Relaxed structures: Fm-3m CaF2(110) on P21/c Ca3WO6(001)

3 cells of CaF2(110) on 2 of Ca3WO6(001), with [001] along [100]; the film is strained by +1.7% and +1.0% in the plane and −1.1% along its normal. The learned potential PET-MAD placed the film on the substrate, for up to three pairs of terminations. DFT then relaxed up to 6 Å on each side of the interface, with the rest of the substrate held and the rest of the film rigid, and the same atoms of each slab alone.

The strained slab of Fm-3m CaF2(110) alone (30 Ca and 60 F atoms), relaxed in r2SCAN+rVV10:
90
Lattice="5.5181 0 0 0 11.6228 0 0 0 30.24" pbc="T T F"
F 0.598 3.257 6.588
F 3.191 3.257 6.588
F 0.598 7.13 6.588
F 3.191 7.131 6.588
F 0.599 11.005 6.589
F 3.19 11.005 6.589
Ca 1.895 1.32 6.755
Ca 1.895 5.194 6.755
Ca 1.894 9.068 6.755
Ca 4.654 3.257 8.406
Ca 4.654 7.131 8.406
Ca 4.654 11.005 8.406
F 0.499 1.32 8.51
F 3.289 1.32 8.51
F 0.5 5.194 8.51
F 3.29 5.194 8.51
F 0.499 9.068 8.51
F 3.289 9.068 8.51
Ca 1.894 1.321 10.409
F 0.521 3.258 10.374
F 3.266 3.258 10.374
Ca 1.894 5.195 10.409
F 0.521 7.132 10.374
F 3.267 7.132 10.374
Ca 1.894 9.069 10.409
F 0.521 11.006 10.373
F 3.267 11.006 10.374
F 0.506 1.321 12.275
F 3.281 1.321 12.276
Ca 4.653 3.259 12.275
F 0.506 5.196 12.275
F 3.281 5.195 12.276
Ca 4.653 7.133 12.275
F 0.506 9.07 12.275
F 3.281 9.069 12.276
Ca 4.653 11.007 12.275
Ca 1.894 1.321 14.173
F 0.522 3.258 14.173
F 3.265 3.259 14.172
Ca 1.894 5.196 14.173
F 0.522 7.132 14.173
F 3.265 7.133 14.172
Ca 1.894 9.07 14.173
F 0.522 11.006 14.173
F 3.265 11.007 14.172
F 0.506 1.321 16.069
F 3.281 1.321 16.07
Ca 4.653 3.259 16.07
F 0.506 5.196 16.069
F 3.281 5.195 16.07
Ca 4.653 7.133 16.07
F 0.506 9.07 16.069
F 3.281 9.069 16.07
Ca 4.653 11.007 16.07
Ca 1.894 1.321 17.967
F 0.522 3.258 17.967
F 3.265 3.259 17.966
Ca 1.894 5.196 17.967
F 0.522 7.132 17.967
F 3.265 7.133 17.966
Ca 1.894 9.07 17.967
F 0.522 11.006 17.967
F 3.265 11.007 17.966
Ca 4.653 3.259 19.835
Ca 4.653 7.133 19.835
Ca 4.653 11.007 19.835
F 0.509 1.32 19.874
F 3.281 1.32 19.874
F 0.509 5.194 19.874
F 3.281 5.194 19.874
F 0.509 9.068 19.874
F 3.281 9.068 19.874
F 0.528 3.256 21.734
F 3.254 3.256 21.735
F 0.528 7.13 21.734
F 3.254 7.13 21.735
F 0.528 11.004 21.734
F 3.254 11.004 21.735
Ca 1.893 1.319 21.844
Ca 1.893 5.193 21.844
Ca 1.893 9.067 21.844
Ca 4.652 3.255 23.483
Ca 4.652 7.129 23.483
Ca 4.652 11.003 23.483
F 0.426 1.319 23.668
F 3.362 1.317 23.672
F 0.426 5.193 23.668
F 3.362 5.191 23.672
F 0.426 9.067 23.668
F 3.362 9.066 23.672

The interface (60 Ca, 60 F, 60 O and 10 W atoms), relaxed in r2SCAN+rVV10:
190
Lattice="5.5181 0 0 0 11.6228 0 0 0 51.2" pbc="T T F"
O 0.672 5.48 6.641
O 0.672 11.291 6.641
Ca 2.68 0.311 6.982
O 2.389 2.595 6.963
Ca 0.253 3.37 7.006
Ca 2.68 6.123 6.982
O 2.389 8.407 6.963
Ca 0.253 9.181 7.006
O 3.769 4.553 8.257
O 3.769 10.365 8.257
O 4.558 1.985 8.44
O 4.558 7.796 8.44
Ca 0.073 0.022 8.769
W 2.929 2.909 8.763
Ca 0.073 5.834 8.769
W 2.929 8.72 8.763
O 1.299 3.881 9.146
O 1.299 9.692 9.146
O 2.031 1.234 9.246
O 2.031 7.046 9.246
O 3.476 3.202 10.591
O 3.476 9.013 10.591
Ca 0.183 2.562 10.717
Ca 0.183 8.374 10.717
Ca 2.757 5.456 10.816
Ca 2.757 11.267 10.816
O 4.964 0.319 10.976
O 4.964 6.131 10.976
O 0.994 4.208 12.193
O 0.994 10.019 12.193
O 1.647 1.016 12.355
O 1.647 6.827 12.355
W 0.073 0 12.76
Ca 2.833 2.906 12.76
W 0.073 5.811 12.76
Ca 2.833 8.717 12.76
O 4.019 4.796 13.164
O 4.019 10.607 13.164
O 4.671 1.604 13.326
O 4.671 7.415 13.326
O 0.702 5.5 14.555
O 0.702 11.312 14.555
Ca 2.913 0.348 14.703
Ca 2.913 6.159 14.703
Ca 5.487 3.253 14.8
Ca 5.487 9.065 14.8
O 2.18 2.595 14.948
O 2.18 8.406 14.948
O 3.729 4.51 16.177
O 3.729 10.321 16.177
O 4.381 1.89 16.339
O 4.381 7.701 16.339
Ca 0.049 0 16.743
W 2.808 2.906 16.743
Ca 0.049 5.811 16.743
W 2.808 8.717 16.743
O 1.235 3.922 17.148
O 1.235 9.733 17.148
O 1.887 1.302 17.31
O 1.887 7.113 17.31
O 3.436 3.217 18.538
O 3.436 9.028 18.538
Ca 0.129 2.558 18.687
Ca 0.129 8.369 18.687
Ca 2.703 5.464 18.783
Ca 2.703 11.275 18.783
O 4.915 0.311 18.932
O 4.915 6.122 18.932
O 0.945 4.208 20.16
O 0.945 10.019 20.16
O 1.598 1.003 20.281
O 1.591 6.833 20.323
Ca 2.806 2.869 20.629
W 0.021 5.825 20.742
Ca 2.782 8.711 20.683
W 0.053 0.011 20.75
O 3.971 4.771 21.157
O 4.004 10.56 21.172
O 4.618 1.597 21.255
O 4.588 7.416 21.268
O 0.626 5.568 22.534
O 0.654 11.362 22.563
O 2.007 2.44 22.695
Ca 5.381 3.308 22.71
Ca 2.87 6.149 22.721
Ca 2.956 0.173 22.756
Ca 5.369 9.099 22.781
O 2.088 8.537 22.903
O 4.234 1.818 24.123
O 3.773 4.404 24.108
O 4.25 7.609 24.18
W 2.639 2.912 24.313
O 3.903 10.195 24.277
W 2.727 8.684 24.621
O 1.238 3.976 24.774
Ca 5.465 5.841 24.908
Ca 0.026 0.142 25.017
O 1.885 7.104 25.195
O 1.452 9.885 25.25
O 1.994 1.564 25.393
F 3.396 8.639 26.708
F 0.027 5.308 27.113
F 0.484 0.419 27.337
Ca 1.974 6.444 27.436
Ca 1.995 2.253 27.548
F 2.887 4.333 27.546
Ca 1.962 10.24 27.517
F 3.288 0.453 27.601
F 0.823 8.324 27.733
F 0.528 2.591 29.183
Ca 4.664 4.526 29.162
F 3.415 6.546 29.195
Ca 4.734 0.54 29.325
F 3.405 10.096 29.333
F 3.378 2.468 29.377
F 0.643 6.312 29.44
Ca 4.873 8.319 29.381
F 0.622 10.329 29.43
F 3.385 0.539 31.225
F 0.651 0.644 31.209
Ca 2.003 2.549 31.228
F 0.633 4.408 31.228
F 3.395 4.503 31.154
Ca 2.026 6.378 31.236
Ca 2.043 10.253 31.248
F 0.69 8.329 31.251
F 3.425 8.293 31.262
Ca 4.79 0.578 33.121
F 0.643 2.515 33.121
F 3.418 2.514 33.121
Ca 4.79 4.452 33.121
F 0.643 6.389 33.121
F 3.418 6.388 33.121
Ca 4.79 8.326 33.121
F 0.643 10.263 33.121
F 3.418 10.263 33.121
F 0.659 0.577 35.018
F 3.402 0.578 35.018
Ca 2.031 2.515 35.018
F 0.659 4.451 35.018
F 3.402 4.452 35.018
Ca 2.031 6.389 35.018
F 0.659 8.325 35.018
F 3.402 8.326 35.018
Ca 2.031 10.263 35.018
Ca 4.79 0.578 36.915
F 0.643 2.515 36.915
F 3.418 2.514 36.916
Ca 4.79 4.452 36.915
F 0.643 6.389 36.915
F 3.418 6.388 36.916
Ca 4.79 8.326 36.915
F 0.643 10.263 36.915
F 3.418 10.263 36.916
F 0.659 0.577 38.812
F 3.402 0.578 38.812
Ca 2.031 2.515 38.812
F 0.659 4.451 38.812
F 3.402 4.452 38.812
Ca 2.031 6.389 38.812
F 0.659 8.325 38.812
F 3.402 8.326 38.812
Ca 2.031 10.263 38.812
Ca 4.79 0.578 40.68
F 0.647 2.513 40.72
F 3.418 2.513 40.72
Ca 4.79 4.452 40.68
F 0.647 6.387 40.72
F 3.418 6.387 40.72
Ca 4.79 8.326 40.68
F 0.647 10.262 40.72
F 3.418 10.262 40.72
F 0.666 0.575 42.58
F 3.391 0.575 42.581
F 0.666 4.449 42.58
F 3.391 4.449 42.581
F 0.666 8.323 42.58
F 3.391 8.323 42.581
Ca 2.03 2.512 42.69
Ca 2.03 6.386 42.69
Ca 2.03 10.26 42.69
Ca 4.789 0.574 44.328
Ca 4.789 4.448 44.328
Ca 4.789 8.322 44.328
F 0.563 2.512 44.513
F 3.499 2.51 44.517
F 0.563 6.386 44.513
F 3.499 6.385 44.517
F 0.563 10.26 44.513
F 3.499 10.259 44.517
